Relaxed structures from a DFT study of an O vacancy near the interface of amorphous SiO2 on amorphous InGaZnO4 (model 2)

They can include metastable forms and reference structures, such as a clean host or a free molecule. Learned potentials proposed many of the starting structures, and made any amorphous part.

A reaction's end (Ga20HIn20O149Si35Zn20, charge +1), relaxed in r2SCAN:
245
Lattice="11 0 0 0 11 0 0 0 26.7144" pbc="T T T"
O 6.963 1.403 0.118
In 8.375 5.737 0.078
In 10.997 9.021 0.087
O 3.521 9.065 0.126
Zn 8.998 1.135 0.235
O 7.236 3.901 0.488
Zn 10.701 3.499 0.622
O 6.702 6.878 0.735
O 6.799 9.455 0.913
Zn 5.886 0.138 0.982
O 9.737 10.533 0.999
Ga 2.54 10.522 1.109
Zn 2.67 7.569 1.237
O 9.739 7.802 1.313
Zn 2.326 2.555 1.737
O 3.957 6.248 1.693
O 4.221 0.039 1.799
O 9.511 2.39 1.781
O 1.452 9.166 1.815
O 0.989 4.075 2.018
O 9.049 5.31 2.083
O 1.609 0.846 2.156
In 8.492 9.218 2.278
Zn 10.702 6.531 2.353
Zn 10.545 0.726 2.451
In 7.872 3.429 2.573
In 5.718 6.661 2.597
O 1.48 6.829 2.947
O 3.514 3.333 2.965
In 2.837 5.253 3.196
O 6.584 1.996 3.354
O 7.461 7.635 3.464
Ga 4.551 10.263 3.473
O 8.926 10.816 3.546
O 6.737 5.061 3.649
Ga 1.616 8.585 3.643
O 3.52 8.758 3.72
In 0.051 3.615 3.812
Ga 8.479 5.972 3.835
O 6.351 10.187 3.765
Zn 4.804 2.404 4.014
Zn 1.903 0.825 4.255
O 0.152 1.641 4.253
Ga 7.349 0.668 4.422
O 9.128 4.065 4.402
O 4.432 6.265 4.424
O 10.06 6.718 4.419
O 3.841 0.636 4.485
O 0.898 10.013 4.616
O 1.531 4.644 5.089
Zn 6.867 8.681 5.12
Zn 10.074 0.104 5.154
Ga 5.72 5.15 5.341
Ga 3.707 7.724 5.459
O 8.612 1.347 5.648
O 4.558 3.647 5.597
O 1.777 7.783 5.552
O 5.014 9.024 5.976
Ga 2.758 3.619 6.135
In 0.239 6.338 6.115
O 6.64 6.741 6.148
O 8.287 9.57 6.109
O 6.156 0.976 6.239
O 2.357 1.802 6.298
In 9.01 3.251 6.407
O 7.025 4.236 6.431
In 4.278 0.096 6.504
Ga 1.071 9.485 6.461
O 10.967 10.975 6.938
O 3.964 6.68 7.034
O 9.536 5.32 7.137
Zn 7.838 0.389 7.279
Zn 6.13 2.693 7.272
O 2.671 9.899 7.257
Ga 0.875 1.489 7.415
O 10.863 3.019 7.414
Ga 7.716 5.8 7.351
O 10.852 8.322 7.448
Zn 5.548 7.762 7.497
Ga 9.035 8.839 7.579
O 2.795 4.114 7.9
O 8.034 2.274 8.133
O 1.057 6.104 8.187
Ga 2.961 5.948 8.358
O 8.189 7.415 8.394
O 4.4 0.637 8.582
Zn 10.962 4.526 8.631
O 8.365 10.137 8.787
Zn 3.32 2.503 8.866
O 5.402 3.074 9.019
O 1.635 1.447 9.101
O 7.185 5.25 9.11
O 5.399 8.738 9.075
Ga 0.654 7.82 9.222
In 3.522 9.727 9.155
O 2.57 7.756 9.543
Ga 8.594 2.723 9.801
O 4.157 5.752 9.814
Ga 8.712 6.189 9.841
Ga 5.643 4.649 9.949
O 0.517 9.589 10.023
Zn 9.852 10.581 9.981
O 9.929 1.514 10.224
O 9.497 4.399 10.153
O 10.332 7.083 10.264
In 7.05 8.957 10.277
In 5.268 1.347 10.413
Ga 0.67 2.011 10.532
O 3.683 2.648 10.85
O 1.034 3.82 10.875
O 3.499 10.626 11.042
O 7.345 2.203 11.1
Ga 3.707 7.11 11.097
O 7.885 7.133 11.219
O 6.118 10.642 11.314
O 8.749 9.751 11.509
Ga 2.742 3.931 11.651
In 1.578 10.14 11.73
O 5.866 4.767 11.806
Zn 10.573 4.702 11.907
O 5.307 7.874 11.86
O 0.915 1.119 12.116
O 2.973 5.717 12.222
In 9.646 7.968 12.27
O 2.719 8.297 12.258
In 7.71 0.45 12.367
Zn 6.901 3.402 12.69
In 4.445 9.688 12.695
In 6.673 6.45 12.804
O 10.756 6.313 12.886
Zn 1.464 7.047 13.049
O 0.299 9.088 13.296
O 2.625 3.45 13.436
O 6.241 1.794 13.477
O 10.326 3.483 13.621
O 8.043 4.75 13.595
O 2.454 10.494 13.806
O 8.965 0.694 13.888
In 0.962 2.144 13.888
O 8.14 7.599 13.892
In 3.52 5.112 14.22
O 5.557 10.443 14.24
O 5.223 6.375 14.471
Si 1.133 9.887 14.467
Si 9.17 4.109 14.599
Si 5.638 0.973 14.748
O 0.179 0.096 15.012
O 2.187 6.535 15.021
O 4.189 1.583 15.172
Si 9.539 10.974 15.174
Si 8.159 8.122 15.42
O 9.032 9.467 15.411
O 8.329 3.042 15.489
O 1.667 2.521 15.731
O 9.879 5.035 15.773
Si 5.301 7.289 15.837
O 1.409 8.944 15.766
O 6.596 8.214 15.893
Si 2.452 7.768 16.006
O 3.983 8.243 15.996
O 6.607 1.15 16.058
Si 3.204 2.445 16.09
O 3.934 4.017 16.14
O 9.2 0.774 16.527
Si 7.996 1.846 16.518
O 8.819 7.212 16.581
O 5.162 6.219 17.043
Si 9.432 5.831 17.107
Si 4.723 4.719 17.43
O 3.241 1.946 17.615
H 1.157 6.775 17.568
O 2.047 7.265 17.61
O 6.019 3.9 17.828
O 8.008 2.388 18.043
O 8.402 5.026 18.049
O 10.699 6.244 18.12
O 0.787 0.768 18.389
Si 7.465 3.804 18.562
Si 2.123 1.683 18.739
O 3.695 4.769 18.655
O 1.525 3.081 19.293
O 10.002 9.767 19.292
Si 2.129 7.696 19.363
O 2.506 9.248 19.474
Si 10.86 0.144 19.578
Si 0.058 6.561 19.733
O 3.044 0.863 19.805
O 3.359 6.921 20.021
O 7.342 3.841 20.161
Si 3.817 5.374 20.159
O 9.834 1.174 20.308
O 0.314 5.13 20.461
O 9.975 7.482 20.511
Si 2.496 10.53 20.521
Si 9.405 9.012 20.648
Si 1.367 3.887 20.681
O 5.31 5.376 20.689
O 0.936 10.786 20.76
O 7.807 8.986 20.971
O 2.792 4.556 21.086
Si 6.481 4.49 21.376
Si 9.362 0.631 21.782
O 0.992 2.799 21.793
O 7.747 0.502 21.869
O 9.861 10.037 21.86
O 3.244 10.292 21.892
O 5.772 3.329 22.235
O 7.375 5.489 22.233
Si 7.283 9.958 22.216
O 5.694 9.791 22.288
O 9.986 1.571 22.926
Si 4.432 10.544 22.954
O 4.849 1.081 23.205
Si 0.44 2.245 23.204
O 9.641 4.973 23.389
O 8.848 7.391 23.372
Si 8.284 5.868 23.517
Si 5.251 2.6 23.567
O 7.876 9.713 23.707
O 1.332 1.172 24.038
O 3.889 3.282 24.169
O 0.499 3.479 24.224
O 0.947 6.007 24.279
O 3.921 9.912 24.338
Si 8.89 8.645 24.403
Si 10.79 4.889 24.503
O 6.408 2.753 24.704
O 3.217 7.355 24.793
O 7.555 5.606 24.901
O 10.326 9.151 24.854
Si 2.066 6.373 25.395
Si 4.008 8.663 25.362
O 5.589 8.318 25.45
Si 1.175 1.25 25.67
Si 3.438 3.494 25.708
O 8.163 8.154 25.794
O 2.767 4.951 25.894
O 10.23 4.899 26.044
O 10.753 1.825 26.186
O 2.345 2.354 26.258
Si 6.35 2.861 26.334
O 1.517 10.796 26.275
O 4.748 3.148 26.642
O 1.313 7.138 26.601
Si 6.739 8.23 26.553

A reaction's end (Ga20HIn20O149Si35Zn20, charge +1), relaxed in r2SCAN:
245
Lattice="11 0 0 0 11 0 0 0 26.7144" pbc="T T T"
O 6.972 1.409 0.124
In 8.39 5.746 0.084
In 0.006 9.023 0.086
O 3.531 9.067 0.131
Zn 9.007 1.135 0.237
O 7.244 3.91 0.494
Zn 10.71 3.498 0.623
O 6.713 6.884 0.735
O 6.809 9.462 0.912
Zn 5.896 0.146 0.994
O 9.746 10.532 0.999
Ga 2.547 10.524 1.11
Zn 2.677 7.572 1.24
O 9.743 7.797 1.305
Zn 2.333 2.553 1.74
O 3.963 6.247 1.691
O 4.227 0.042 1.802
O 9.517 2.39 1.781
O 1.456 9.169 1.814
O 0.997 4.074 2.02
O 9.06 5.309 2.086
O 1.614 0.846 2.158
In 8.499 9.216 2.277
Zn 10.707 6.533 2.354
Zn 10.552 0.725 2.452
In 7.878 3.428 2.575
In 5.724 6.661 2.594
O 1.485 6.83 2.945
O 3.525 3.334 2.962
In 2.84 5.252 3.193
O 6.588 1.993 3.35
O 7.467 7.634 3.462
Ga 4.553 10.261 3.475
O 8.93 10.814 3.543
O 6.742 5.061 3.646
Ga 1.619 8.585 3.643
O 3.523 8.755 3.718
In 0.055 3.614 3.812
Ga 8.484 5.971 3.835
O 6.354 10.184 3.763
Zn 4.808 2.399 4.016
Zn 1.905 0.824 4.26
O 0.153 1.639 4.253
Ga 7.352 0.665 4.42
O 9.131 4.064 4.401
O 4.434 6.263 4.423
O 10.063 6.72 4.418
O 3.844 0.633 4.488
O 0.9 10.012 4.617
O 1.534 4.644 5.086
Zn 6.87 8.679 5.119
Zn 10.074 0.101 5.154
Ga 5.722 5.148 5.336
Ga 3.708 7.721 5.459
O 8.612 1.345 5.645
O 4.56 3.645 5.597
O 1.779 7.782 5.551
O 5.015 9.021 5.973
Ga 2.759 3.617 6.133
In 0.24 6.338 6.115
O 6.639 6.74 6.142
O 8.289 9.57 6.106
O 6.155 0.974 6.237
O 2.356 1.8 6.294
In 9.01 3.249 6.406
O 7.027 4.235 6.424
In 4.279 0.09 6.508
Ga 1.072 9.483 6.462
O 10.967 10.973 6.937
O 3.962 6.679 7.036
O 9.537 5.318 7.131
Zn 7.835 0.389 7.279
Zn 6.127 2.693 7.265
Ga 7.718 5.8 7.343
O 2.672 9.894 7.26
Ga 0.875 1.487 7.415
O 10.863 3.018 7.411
O 10.852 8.322 7.449
Zn 5.548 7.76 7.495
Ga 9.035 8.84 7.579
O 2.79 4.113 7.896
O 8.03 2.274 8.129
O 1.054 6.104 8.187
Ga 2.956 5.947 8.358
O 8.191 7.413 8.386
O 4.399 0.631 8.585
Zn 10.96 4.524 8.63
O 8.36 10.136 8.786
Zn 3.317 2.505 8.867
O 5.392 3.074 9.009
O 1.636 1.445 9.099
O 7.177 5.253 9.098
O 5.397 8.737 9.07
Ga 0.647 7.819 9.226
In 3.52 9.724 9.162
O 2.562 7.758 9.552
Ga 8.592 2.718 9.797
O 4.138 5.748 9.82
Ga 8.703 6.186 9.836
Ga 5.631 4.652 9.932
O 0.5 9.582 10.029
Zn 9.842 10.583 9.986
O 9.491 4.397 10.148
O 9.931 1.516 10.213
O 10.327 7.072 10.264
In 7.04 8.96 10.277
In 5.264 1.345 10.411
Ga 0.671 2.011 10.53
O 3.681 2.646 10.852
O 1.039 3.819 10.867
O 3.485 10.618 11.05
O 7.34 2.189 11.091
Ga 3.683 7.106 11.11
O 7.875 7.134 11.211
O 6.103 10.637 11.313
O 8.74 9.749 11.512
Ga 2.745 3.933 11.656
In 1.562 10.133 11.735
O 5.862 4.766 11.783
Zn 10.586 4.709 11.893
O 5.287 7.874 11.863
O 0.905 1.115 12.111
O 2.96 5.716 12.233
In 9.644 7.962 12.26
O 2.7 8.295 12.276
In 7.689 0.44 12.375
Zn 6.884 3.398 12.663
In 4.418 9.68 12.714
In 6.656 6.445 12.787
O 10.749 6.309 12.89
Zn 1.45 7.059 13.11
O 0.284 9.086 13.3
O 2.623 3.445 13.439
O 6.23 1.805 13.473
O 10.334 3.457 13.604
O 8.042 4.731 13.566
O 2.43 10.506 13.814
O 8.934 0.683 13.903
In 0.981 2.122 13.89
O 8.133 7.589 13.883
In 3.482 5.123 14.241
O 5.555 10.457 14.23
O 5.234 6.338 14.46
Si 1.119 9.877 14.48
Si 9.165 4.08 14.557
Si 5.625 0.985 14.742
O 0.162 0.094 15.015
O 2.155 6.527 15.06
O 4.178 1.595 15.171
Si 9.525 10.968 15.182
Si 8.13 8.128 15.401
O 9.025 9.456 15.424
O 8.336 3.041 15.491
O 1.664 2.531 15.739
O 9.866 5.035 15.728
Si 5.263 7.314 15.787
O 3.962 8.283 15.836
O 1.378 8.929 15.768
O 6.573 8.221 15.868
O 6.59 1.162 16.055
Si 3.203 2.456 16.099
Si 2.442 7.767 16.064
O 3.926 4.029 16.155
O 9.18 0.766 16.537
Si 7.983 1.844 16.514
O 8.772 7.199 16.577
Si 9.371 5.805 17.039
O 5.077 6.284 17.026
Si 4.716 4.767 17.423
O 3.25 1.949 17.621
H 0.531 6.533 17.562
O 2.181 7.343 17.629
O 6.067 4.005 17.765
O 7.979 2.393 18.039
O 8.48 5.011 18.096
O 10.725 6.245 18.055
O 0.795 0.79 18.394
Si 7.464 3.815 18.56
Si 2.135 1.698 18.748
O 3.74 4.758 18.688
Si 2.218 7.725 19.238
O 1.536 3.104 19.291
O 10.007 9.788 19.287
O 2.543 9.278 19.486
Si 10.872 0.161 19.58
O 3.046 0.893 19.829
Si 0.168 6.637 19.803
O 3.365 6.938 20.038
O 7.315 3.85 20.152
Si 3.832 5.402 20.179
O 9.842 1.188 20.31
O 0.34 5.16 20.438
O 9.995 7.503 20.491
Si 2.508 10.544 20.531
Si 9.413 9.036 20.643
Si 1.388 3.903 20.683
O 5.317 5.411 20.732
O 0.944 10.796 20.761
O 7.819 8.994 20.967
O 2.804 4.572 21.101
Si 6.484 4.503 21.388
Si 9.37 0.644 21.783
O 0.987 2.824 21.793
O 7.755 0.51 21.868
O 9.87 10.05 21.86
O 3.246 10.322 21.911
O 5.783 3.336 22.244
O 7.407 5.484 22.233
Si 7.289 9.966 22.213
O 5.7 9.8 22.284
O 9.994 1.584 22.929
Si 4.443 10.554 22.962
O 4.873 1.087 23.22
Si 0.449 2.255 23.205
O 9.665 4.98 23.39
O 8.865 7.397 23.369
Si 8.306 5.872 23.519
Si 5.265 2.608 23.577
O 7.884 9.716 23.702
O 1.341 1.179 24.034
O 3.9 3.287 24.174
O 0.515 3.484 24.232
O 0.963 6.013 24.279
O 3.936 9.919 24.347
Si 8.9 8.652 24.401
Si 10.808 4.895 24.51
O 6.423 2.767 24.712
O 3.23 7.36 24.794
O 7.578 5.612 24.903
O 10.335 9.161 24.853
Si 2.08 6.379 25.398
Si 4.019 8.668 25.366
O 5.599 8.32 25.451
Si 1.185 1.253 25.669
Si 3.448 3.498 25.713
O 8.172 8.162 25.79
O 2.778 4.956 25.898
O 10.245 4.904 26.048
O 10.762 1.825 26.184
O 2.353 2.357 26.259
Si 6.36 2.868 26.342
O 1.528 10.799 26.273
O 4.756 3.151 26.648
O 1.323 7.144 26.6
Si 6.75 8.236 26.552

A reaction's end (Ga20HIn20O149Si35Zn20, charge +1), relaxed in r2SCAN:
245
Lattice="11 0 0 0 11 0 0 0 26.7144" pbc="T T T"
O 6.976 1.412 0.11
In 8.397 5.757 0.096
In 0.006 9.025 0.091
O 3.53 9.062 0.134
Zn 9.011 1.134 0.239
O 7.251 3.914 0.491
Zn 10.707 3.502 0.629
O 6.717 6.891 0.744
O 6.805 9.471 0.915
Zn 5.908 0.167 1.021
O 9.747 10.53 1.002
Ga 2.549 10.524 1.117
Zn 2.674 7.565 1.245
O 9.74 7.792 1.301
Zn 2.334 2.551 1.748
O 3.964 6.243 1.687
O 4.23 0.038 1.807
O 9.514 2.388 1.779
O 1.456 9.167 1.814
O 0.998 4.068 2.023
O 9.063 5.305 2.091
O 1.616 0.845 2.159
In 8.497 9.213 2.281
Zn 10.703 6.536 2.368
Zn 10.55 0.724 2.459
In 7.877 3.424 2.579
In 5.721 6.657 2.599
O 3.543 3.337 2.944
O 1.487 6.829 2.939
In 2.842 5.247 3.195
O 6.585 1.978 3.338
O 7.469 7.628 3.463
Ga 4.554 10.255 3.481
O 8.93 10.811 3.544
O 6.74 5.054 3.644
Ga 1.621 8.581 3.647
O 3.524 8.749 3.715
In 0.056 3.613 3.818
Ga 8.482 5.964 3.842
O 6.356 10.178 3.762
Zn 4.806 2.392 4.015
O 0.15 1.636 4.25
Zn 1.904 0.823 4.275
Ga 7.349 0.661 4.427
O 9.129 4.058 4.401
O 4.433 6.258 4.42
O 10.066 6.713 4.419
O 3.846 0.628 4.493
O 0.902 10.009 4.618
O 1.539 4.64 5.082
Zn 6.873 8.673 5.123
Zn 10.071 0.093 5.158
Ga 5.719 5.14 5.337
Ga 3.709 7.715 5.461
O 1.78 7.776 5.548
O 8.614 1.343 5.645
O 4.555 3.64 5.59
O 5.018 9.015 5.972
Ga 2.758 3.613 6.137
In 0.238 6.335 6.124
O 6.638 6.732 6.134
O 8.297 9.567 6.102
O 6.16 0.967 6.235
O 2.349 1.796 6.287
In 9.014 3.245 6.411
O 7.025 4.225 6.419
In 4.286 0.08 6.515
Ga 1.075 9.48 6.465
O 10.969 10.97 6.937
O 3.966 6.67 7.032
O 9.537 5.311 7.124
Zn 7.843 0.385 7.283
Zn 6.134 2.685 7.273
Ga 7.718 5.793 7.336
O 2.675 9.886 7.262
Ga 0.875 1.484 7.418
O 10.869 3.017 7.412
O 10.856 8.317 7.446
Zn 5.551 7.751 7.499
Ga 9.036 8.834 7.578
O 2.794 4.108 7.899
O 8.033 2.269 8.13
O 1.055 6.096 8.185
Ga 2.959 5.945 8.36
O 8.188 7.404 8.371
O 4.402 0.623 8.59
Zn 10.971 4.514 8.648
O 8.363 10.128 8.784
Zn 3.322 2.5 8.871
O 5.391 3.064 9.011
O 1.642 1.437 9.097
O 7.179 5.243 9.087
O 5.399 8.738 9.067
Ga 0.651 7.815 9.227
In 3.518 9.719 9.171
O 2.563 7.748 9.546
Ga 8.592 2.712 9.801
O 4.151 5.751 9.812
Ga 8.701 6.182 9.826
Ga 5.636 4.644 9.93
O 0.508 9.579 10.034
Zn 9.844 10.573 9.991
O 9.489 4.392 10.146
O 9.935 1.507 10.202
O 10.32 7.075 10.25
In 7.036 8.96 10.285
In 5.263 1.337 10.425
Ga 0.673 1.995 10.53
O 3.677 2.636 10.855
O 1.028 3.807 10.861
O 7.343 2.183 11.092
Ga 3.685 7.092 11.113
O 3.487 10.606 11.06
O 7.871 7.134 11.194
O 6.108 10.632 11.322
O 8.744 9.749 11.514
Ga 2.729 3.913 11.661
O 5.872 4.753 11.774
In 1.563 10.123 11.751
Zn 10.571 4.691 11.904
O 5.286 7.863 11.871
O 0.905 1.106 12.116
O 2.957 5.696 12.223
In 9.644 7.957 12.255
O 2.697 8.277 12.273
In 7.694 0.438 12.384
Zn 6.903 3.397 12.67
In 4.412 9.661 12.732
In 6.671 6.431 12.779
O 10.749 6.305 12.871
Zn 1.442 7.056 13.126
O 0.291 9.065 13.319
O 2.596 3.432 13.446
O 6.226 1.804 13.469
O 8.052 4.752 13.546
O 10.325 3.482 13.623
O 2.437 10.482 13.821
O 8.989 0.743 13.866
In 0.939 2.122 13.895
O 8.139 7.601 13.856
In 3.469 5.113 14.227
O 5.555 10.456 14.23
O 5.255 6.271 14.446
Si 1.127 9.859 14.499
Si 9.157 4.118 14.579
Si 5.624 0.984 14.739
O 0.168 0.078 15.024
O 2.152 6.51 15.06
Si 9.525 0.003 15.16
O 4.181 1.601 15.176
Si 8.147 8.137 15.378
O 8.957 9.519 15.37
O 8.283 3.059 15.453
O 1.642 2.474 15.748
O 3.987 8.242 15.745
O 9.836 5.042 15.761
Si 5.283 7.271 15.751
O 6.584 8.183 15.844
O 1.404 8.92 15.791
O 6.593 1.153 16.05
Si 3.181 2.438 16.096
Si 2.467 7.748 16.055
O 3.864 4.03 16.163
O 9.192 0.816 16.512
Si 7.973 1.871 16.494
O 8.847 7.266 16.538
O 5.107 6.249 17.008
Si 9.376 5.856 17.081
Si 4.648 4.767 17.42
O 3.246 1.949 17.629
O 2.4 7.405 17.649
O 5.883 3.903 17.91
O 8.222 5.086 17.921
O 7.948 2.435 18.013
O 10.547 6.182 18.173
O 0.793 0.776 18.405
Si 7.388 3.846 18.522
Si 2.132 1.684 18.75
O 3.624 4.89 18.669
Si 2.081 7.746 19.18
O 1.549 3.088 19.309
O 10.014 9.784 19.304
Si 10.857 0.166 19.59
O 2.553 9.225 19.608
Si 0.058 6.563 19.663
O 3.048 0.868 19.827
O 7.344 3.902 20.134
O 3.37 6.966 20.147
Si 3.833 5.309 20.197
O 9.825 1.192 20.314
O 0.368 5.173 20.468
O 10.053 7.51 20.534
H 3.95 7.6 20.602
Si 2.487 10.558 20.574
Si 1.353 3.894 20.689
O 5.313 5.42 20.724
Si 9.434 9.014 20.661
O 0.929 10.82 20.784
O 7.828 8.973 20.976
O 2.799 4.543 21.124
Si 6.517 4.513 21.381
Si 9.353 0.644 21.786
O 0.971 2.81 21.798
O 7.737 0.5 21.86
O 9.858 10.054 21.873
O 3.247 10.329 21.943
O 5.794 3.351 22.225
O 7.389 5.521 22.242
Si 7.291 9.953 22.209
O 5.692 9.775 22.265
O 9.968 1.587 22.934
Si 4.465 10.563 22.976
O 4.917 1.09 23.204
Si 0.427 2.251 23.213
O 9.653 4.987 23.392
O 8.867 7.412 23.38
Si 8.305 5.891 23.531
Si 5.288 2.618 23.568
O 7.866 9.72 23.708
O 1.326 1.176 24.033
O 3.913 3.282 24.157
O 0.503 3.487 24.228
O 0.963 6.013 24.27
Si 8.897 8.667 24.411
O 3.967 9.935 24.363
Si 10.803 4.901 24.508
O 6.444 2.786 24.7
O 3.224 7.379 24.771
O 7.575 5.628 24.912
O 10.33 9.182 24.858
Si 2.083 6.386 25.384
Si 4.023 8.671 25.374
O 5.598 8.305 25.456
Si 1.188 1.255 25.67
Si 3.456 3.501 25.699
O 8.17 8.176 25.798
O 2.795 4.964 25.87
O 10.246 4.911 26.048
O 10.767 1.829 26.188
O 2.359 2.364 26.243
Si 6.371 2.876 26.334
O 1.538 10.803 26.272
O 4.766 3.154 26.628
O 1.33 7.147 26.589
Si 6.748 8.242 26.562

A reaction's end (Ga20HIn20O149Si35Zn20, charge +1), relaxed in r2SCAN:
245
Lattice="11 0 0 0 11 0 0 0 26.7144" pbc="T T T"
O 6.978 1.442 0.123
In 8.395 5.787 0.099
In -0.001 9.036 0.084
O 3.522 9.068 0.145
Zn 9.015 1.153 0.238
O 7.249 3.944 0.506
Zn 10.709 3.521 0.625
O 6.704 6.915 0.737
O 6.799 9.494 0.913
Zn 5.906 0.192 1.021
O 9.743 10.543 0.996
Ga 2.545 10.529 1.119
Zn 2.665 7.572 1.246
O 9.726 7.799 1.29
Zn 2.337 2.556 1.745
O 3.957 6.248 1.688
O 4.228 0.05 1.806
O 9.522 2.402 1.781
O 1.445 9.177 1.817
O 1.002 4.076 2.021
O 9.066 5.319 2.093
O 1.615 0.852 2.161
In 8.488 9.224 2.274
Zn 10.696 6.554 2.366
Zn 10.552 0.729 2.457
In 7.879 3.434 2.579
In 5.717 6.662 2.595
O 1.481 6.835 2.94
O 3.537 3.338 2.954
In 2.836 5.251 3.193
O 6.588 1.985 3.338
O 7.465 7.636 3.459
Ga 4.554 10.259 3.475
O 8.93 10.816 3.54
O 6.74 5.061 3.642
Ga 1.621 8.588 3.646
O 3.525 8.753 3.713
In 0.052 3.614 3.809
Ga 8.48 5.974 3.842
O 6.356 10.183 3.761
Zn 4.807 2.394 4.015
Zn 1.905 0.828 4.274
O 0.15 1.639 4.252
Ga 7.349 0.666 4.425
O 9.13 4.065 4.401
O 4.432 6.259 4.419
O 10.06 6.727 4.423
O 3.848 0.629 4.492
O 0.904 10.013 4.621
O 1.535 4.641 5.081
Zn 6.874 8.677 5.119
Zn 10.074 0.093 5.155
Ga 5.72 5.141 5.333
Ga 3.71 7.715 5.46
O 1.782 7.777 5.547
O 8.616 1.343 5.644
O 4.557 3.64 5.593
O 5.021 9.012 5.972
Ga 2.757 3.612 6.133
In 0.24 6.334 6.119
O 6.642 6.731 6.131
O 8.298 9.568 6.103
O 6.162 0.965 6.23
O 2.351 1.795 6.285
In 9.017 3.243 6.409
O 7.028 4.224 6.415
In 4.289 0.076 6.511
Ga 1.076 9.478 6.465
O 10.968 10.966 6.937
O 3.968 6.668 7.032
O 9.541 5.308 7.125
Zn 7.845 0.382 7.281
Zn 6.136 2.684 7.264
Ga 7.722 5.791 7.332
O 2.678 9.883 7.261
Ga 0.877 1.479 7.414
O 10.87 3.012 7.412
O 10.858 8.313 7.445
Zn 5.556 7.746 7.495
Ga 9.039 8.832 7.576
O 2.796 4.103 7.897
O 8.034 2.264 8.129
O 1.058 6.091 8.182
Ga 2.962 5.939 8.359
O 8.193 7.401 8.371
O 4.41 0.612 8.586
Zn 10.973 4.508 8.643
O 8.364 10.123 8.786
Zn 3.327 2.492 8.863
O 5.396 3.056 9.005
O 1.648 1.428 9.092
O 7.181 5.239 9.082
O 5.404 8.722 9.069
Ga 0.653 7.805 9.223
In 3.526 9.706 9.165
O 2.567 7.739 9.549
Ga 8.595 2.699 9.801
O 4.151 5.737 9.815
Ga 8.707 6.171 9.822
Ga 5.641 4.636 9.924
O 0.503 9.565 10.032
Zn 9.843 10.567 9.995
O 9.49 4.38 10.146
O 9.941 1.499 10.197
O 10.328 7.058 10.249
In 7.044 8.949 10.28
In 5.272 1.327 10.416
Ga 0.68 1.984 10.524
O 3.683 2.621 10.848
O 1.037 3.795 10.862
O 7.346 2.163 11.095
Ga 3.692 7.08 11.115
O 3.49 10.588 11.056
O 7.878 7.122 11.191
O 6.106 10.619 11.32
O 8.744 9.736 11.516
Ga 2.74 3.9 11.656
In 1.568 10.105 11.74
O 5.881 4.738 11.767
Zn 10.575 4.676 11.899
O 5.292 7.848 11.875
O 0.908 1.088 12.106
O 2.968 5.68 12.23
In 9.654 7.943 12.247
O 2.703 8.261 12.277
In 7.681 0.416 12.398
Zn 6.903 3.38 12.669
In 4.419 9.65 12.729
In 6.68 6.414 12.771
O 10.757 6.287 12.871
Zn 1.456 7.024 13.115
O 0.295 9.055 13.309
O 2.62 3.403 13.438
O 6.215 1.801 13.485
O 8.063 4.725 13.545
O 10.339 3.454 13.613
O 2.442 10.475 13.813
O 8.983 0.721 13.872
In 0.961 2.1 13.884
O 8.153 7.578 13.852
In 3.488 5.078 14.232
O 5.578 10.443 14.224
O 5.276 6.237 14.441
Si 1.133 9.846 14.485
Si 9.17 4.085 14.569
Si 5.629 0.966 14.753
O 0.174 0.06 15.02
O 2.17 6.482 15.063
O 4.18 1.549 15.219
Si 9.532 10.982 15.16
Si 8.16 8.115 15.372
O 8.974 9.493 15.372
O 8.305 3.037 15.463
O 1.647 2.465 15.74
O 9.859 5.015 15.747
Si 5.3 7.242 15.74
O 4.012 8.23 15.709
O 6.601 8.153 15.844
O 1.42 8.9 15.773
Si 2.494 7.739 16.024
O 6.606 1.135 16.058
Si 3.18 2.415 16.116
O 3.885 3.994 16.16
O 9.202 0.788 16.517
Si 7.989 1.849 16.503
O 8.862 7.238 16.533
O 5.097 6.233 17.001
Si 9.385 5.824 17.056
Si 4.662 4.74 17.426
O 2.446 7.418 17.633
O 3.197 1.941 17.657
O 5.931 3.895 17.867
O 8.277 5.056 17.946
O 7.974 2.41 18.024
O 10.573 6.168 18.16
O 0.759 0.753 18.382
Si 7.407 3.822 18.53
Si 2.036 1.736 18.746
O 3.646 4.832 18.663
Si 2.584 7.879 19.142
O 1.412 3.144 19.255
O 9.868 9.758 19.261
O 2.989 9.383 19.44
Si 10.864 0.039 19.541
H 1.064 7.578 19.608
Si 10.846 6.479 19.698
O 2.894 1.029 19.936
O 7.361 3.886 20.14
Si 3.805 5.363 20.184
O 3.319 6.914 20.156
O 9.973 1.131 20.354
O 0.373 5.215 20.512
O 9.891 7.469 20.51
Si 2.568 10.569 20.519
Si 9.338 9.014 20.646
O 0.976 10.409 20.567
Si 1.358 3.893 20.682
O 5.306 5.371 20.689
O 7.754 8.995 20.999
O 2.805 4.495 21.093
Si 6.498 4.507 21.37
O 7.78 0.516 21.835
Si 9.401 0.609 21.795
O 0.949 2.811 21.784
O 9.868 10.006 21.852
O 3.216 10.419 21.951
O 5.806 3.338 22.234
O 7.378 5.514 22.234
Si 7.26 10 22.227
O 5.67 9.857 22.3
O 10 1.544 22.956
Si 4.424 10.608 23.003
Si 0.437 2.261 23.217
O 4.879 1.127 23.276
O 9.645 5.022 23.385
O 8.824 7.436 23.364
Si 8.28 5.906 23.524
Si 5.281 2.655 23.59
O 7.871 9.765 23.712
O 1.358 1.207 24.04
O 3.918 3.347 24.175
O 0.486 3.506 24.217
O 0.954 6.028 24.275
Si 8.883 8.686 24.403
O 3.913 9.948 24.37
Si 10.789 4.921 24.505
O 6.442 2.821 24.718
O 3.219 7.382 24.791
O 10.324 9.182 24.848
O 7.57 5.646 24.915
Si 2.069 6.399 25.394
O 5.588 8.345 25.449
Si 4.006 8.685 25.377
Si 1.199 1.272 25.676
Si 3.455 3.531 25.717
O 8.157 8.199 25.792
O 2.768 4.98 25.902
O 10.234 4.923 26.044
O 10.774 1.846 26.185
O 2.368 2.378 26.254
Si 6.369 2.906 26.349
O 1.536 10.816 26.275
O 4.764 3.183 26.649
O 1.311 7.165 26.595
Si 6.736 8.268 26.556
